Relaxed structures from a DFT study of O on P's site next to Zn on Ga's site in GaP (F-43m)

They can include metastable forms, forms that only their symmetry keeps from distorting, and reference structures, such as a clean host or a free molecule. Many lattices were held, and may come from another functional. Learned potentials proposed many of the starting structures, and made any amorphous part.

A supercell with the defect (31 Ga, 1 O, 31 P and 1 Zn atoms), relaxed in r2SCAN:
64
Lattice="0 0 10.9039 0 10.9039 0 -10.9039 0 0" pbc="T T T"
Ga -10.898 0.012 0.005
Ga -5.426 0 0.04
Ga -2.716 2.734 0.005
Ga -2.724 8.206 0.039
P -9.525 1.347 1.347
P -1.382 4.104 1.348
P -4.022 1.367 1.433
P -6.812 4.092 1.36
P -9.538 6.817 1.362
P -4.086 6.817 1.376
P -6.813 9.541 1.377
P -1.355 9.608 1.434
Zn -10.694 2.938 2.514
Ga -8.184 0.015 2.717
Ga -5.449 2.732 2.721
Ga -2.716 5.447 2.718
Ga -8.166 5.466 2.738
Ga -10.903 8.179 2.722
Ga -5.435 8.195 2.724
Ga -2.631 0.094 2.928
P -6.814 1.363 4.088
P -4.022 4.02 4.085
P -9.525 4.105 4.105
P -6.797 6.832 4.099
P -1.363 6.814 4.09
P -9.612 9.609 4.079
P -4.076 9.553 4.119
O -1.6 1.113 4.339
Ga -0.198 0.09 5.362
Ga -2.631 2.524 5.357
Ga -8.184 2.734 5.437
Ga -10.897 5.447 5.44
Ga -8.221 8.205 5.448
Ga -5.426 5.412 5.452
Ga -2.738 8.157 5.462
Ga -5.474 10.894 5.462
P -9.611 1.373 6.747
P -1.355 4.017 6.748
P -4.076 1.333 6.803
P -6.813 4.074 6.815
P -9.554 6.817 6.815
P -4.093 6.795 6.822
P -6.835 9.536 6.82
P -1.393 9.551 6.804
Ga -8.22 0.004 8.151
Ga -10.903 2.73 8.177
Ga -5.435 2.727 8.161
Ga -2.723 5.413 8.15
Ga -8.178 5.454 8.17
Ga -5.461 8.173 8.183
Ga -0.003 8.192 8.163
Ga -2.738 10.894 8.198
P -6.797 1.353 9.524
P -1.363 1.362 9.542
P -9.538 4.09 9.539
P -4.086 4.076 9.539
P -6.817 6.812 9.544
P -1.373 6.829 9.527
P -9.554 9.541 9.539
P -4.093 9.534 9.56
Ga -8.165 2.714 10.89
Ga -5.445 5.455 10.901
Ga -0.013 5.463 10.893
Ga -8.178 8.186 10.902

A supercell with the defect (31 Ga, 1 O, 31 P and 1 Zn atoms), relaxed in HSE06:
64
Lattice="0 0 10.9039 0 10.9039 0 -10.9039 0 0" pbc="T T T"
Ga -10.898 0.01 0.004
Ga -5.427 0.001 0.04
Ga -2.718 2.733 0.004
Ga -2.722 8.206 0.039
P -9.519 1.341 1.341
P -1.389 4.111 1.341
P -4.022 1.366 1.434
P -6.812 4.092 1.36
P -9.538 6.818 1.361
P -4.087 6.818 1.375
P -6.813 9.541 1.377
P -1.357 9.61 1.436
Zn -10.692 2.94 2.512
Ga -8.183 0.012 2.72
Ga -5.449 2.731 2.721
Ga -2.718 5.448 2.719
Ga -8.164 5.467 2.738
Ga -10.902 8.179 2.722
Ga -5.436 8.195 2.724
Ga -2.632 0.094 2.932
P -6.814 1.364 4.088
P -4.021 4.018 4.086
P -9.519 4.112 4.111
P -6.796 6.833 4.099
P -1.363 6.815 4.089
P -9.614 9.61 4.082
P -4.076 9.552 4.119
O -1.608 1.105 4.347
Ga -0.203 0.09 5.362
Ga -2.632 2.52 5.358
Ga -8.183 2.732 5.44
Ga -10.898 5.448 5.442
Ga -8.219 8.205 5.448
Ga -5.427 5.411 5.451
Ga -2.737 8.157 5.462
Ga -5.474 10.894 5.462
P -9.613 1.37 6.746
P -1.357 4.016 6.746
P -4.076 1.333 6.804
P -6.813 4.075 6.815
P -9.554 6.818 6.815
P -4.094 6.795 6.821
P -6.835 9.536 6.82
P -1.393 9.551 6.805
Ga -8.219 0.004 8.151
Ga -10.902 2.73 8.176
Ga -5.436 2.727 8.161
Ga -2.722 5.413 8.15
Ga -8.177 5.454 8.17
Ga -5.459 8.173 8.182
Ga -0.002 8.192 8.164
Ga -2.736 10.894 8.199
P -6.796 1.353 9.522
P -1.363 1.363 9.541
P -9.538 4.091 9.538
P -4.087 4.077 9.537
P -6.817 6.813 9.543
P -1.373 6.831 9.525
P -9.554 9.541 9.538
P -4.093 9.535 9.56
Ga -8.164 2.714 10.889
Ga -5.444 5.455 10.901
Ga -0.014 5.465 10.891
Ga -8.177 8.186 10.902

A supercell with the defect (31 Ga, 1 O, 31 P and 1 Zn atoms), relaxed in PBEsol:
64
Lattice="0 0 10.9039 0 10.9039 0 -10.9039 0 0" pbc="T T T"
Ga -10.898 0.011 0.005
Ga -5.428 -0.001 0.041
Ga -2.717 2.733 0.005
Ga -2.723 8.206 0.039
P -9.525 1.348 1.347
P -1.382 4.104 1.348
P -4.023 1.366 1.432
P -6.812 4.092 1.36
P -9.537 6.817 1.361
P -4.086 6.817 1.376
P -6.815 9.541 1.378
P -1.355 9.608 1.435
Zn -10.688 2.945 2.507
Ga -8.184 0.015 2.719
Ga -5.449 2.732 2.72
Ga -2.717 5.447 2.719
Ga -8.165 5.466 2.737
Ga -10.902 8.178 2.722
Ga -5.436 8.194 2.723
Ga -2.632 0.095 2.93
P -6.813 1.364 4.088
P -4.023 4.02 4.086
P -9.525 4.105 4.104
P -6.797 6.832 4.099
P -1.362 6.814 4.09
P -9.613 9.61 4.08
P -4.077 9.551 4.119
O -1.598 1.117 4.335
Ga -0.202 0.091 5.361
Ga -2.632 2.522 5.357
Ga -8.184 2.733 5.437
Ga -10.898 5.447 5.441
Ga -8.22 8.205 5.448
Ga -5.428 5.411 5.453
Ga -2.737 8.157 5.461
Ga -5.474 10.894 5.462
P -9.613 1.372 6.746
P -1.355 4.017 6.748
P -4.077 1.333 6.805
P -6.815 4.074 6.815
P -9.554 6.816 6.815
P -4.093 6.795 6.822
P -6.835 9.536 6.82
P -1.394 9.55 6.806
Ga -8.219 0.004 8.151
Ga -10.902 2.73 8.177
Ga -5.436 2.729 8.161
Ga -2.722 5.413 8.15
Ga -8.178 5.454 8.171
Ga -5.459 8.174 8.182
Ga -0.002 8.191 8.164
Ga -2.737 10.894 8.199
P -6.797 1.353 9.524
P -1.362 1.362 9.542
P -9.537 4.09 9.539
P -4.085 4.076 9.539
P -6.816 6.812 9.543
P -1.372 6.829 9.527
P -9.554 9.541 9.539
P -4.093 9.534 9.561
Ga -8.165 2.715 10.89
Ga -5.445 5.455 10.901
Ga -0.012 5.462 10.894
Ga -8.178 8.185 10.902

A supercell with the defect (31 Ga, 1 O, 31 P and 1 Zn atoms), relaxed in RPBE:
64
Lattice="0 0 10.9039 0 10.9039 0 -10.9039 0 0" pbc="T T T"
Ga -10.897 0.008 0.003
Ga -5.429 0 0.037
Ga -2.72 2.734 0.003
Ga -2.722 8.204 0.036
P -9.534 1.342 1.357
P -4.027 1.365 1.426
P -6.816 4.091 1.361
P -1.388 4.093 1.358
P -9.539 6.814 1.363
P -4.087 6.817 1.374
P -6.814 9.539 1.376
P -1.356 9.604 1.429
Zn -10.743 2.889 2.562
Ga -8.182 0.011 2.718
Ga -5.451 2.732 2.72
Ga -2.72 5.449 2.718
Ga -8.174 5.458 2.742
Ga -10.902 8.177 2.722
Ga -5.435 8.196 2.724
Ga -2.63 0.097 2.908
P -6.814 1.364 4.088
P -4.027 4.026 4.086
P -9.535 4.095 4.109
P -6.798 6.83 4.098
P -1.363 6.814 4.09
P -9.606 9.605 4.08
P -4.071 9.558 4.114
O -1.554 1.161 4.291
Ga -0.18 0.095 5.357
Ga -2.63 2.544 5.355
Ga -8.182 2.735 5.44
Ga -10.897 5.448 5.443
Ga -8.216 8.204 5.447
Ga -5.429 5.414 5.452
Ga -2.735 8.161 5.459
Ga -5.471 10.897 5.46
P -4.071 1.338 6.798
P -9.606 1.372 6.751
P -1.356 4.023 6.752
P -6.814 4.076 6.817
P -9.552 6.817 6.816
P -4.092 6.798 6.821
P -6.832 9.536 6.82
P -1.388 9.557 6.799
Ga -8.216 0.005 8.152
Ga -10.902 2.731 8.179
Ga -5.435 2.728 8.16
Ga -2.722 5.416 8.152
Ga -8.179 5.454 8.173
Ga -5.458 8.174 8.182
Ga -0.002 8.193 8.162
Ga -2.735 10.897 8.195
P -6.798 1.354 9.526
P -1.363 1.362 9.542
P -9.539 4.089 9.542
P -4.087 4.078 9.539
P -6.816 6.813 9.543
P -1.37 6.827 9.528
P -9.551 9.54 9.538
P -4.092 9.535 9.558
Ga -8.174 2.71 10.898
Ga -5.447 5.454 10.902
Ga -0.017 5.454 10.902
Ga -8.179 8.183 10.902
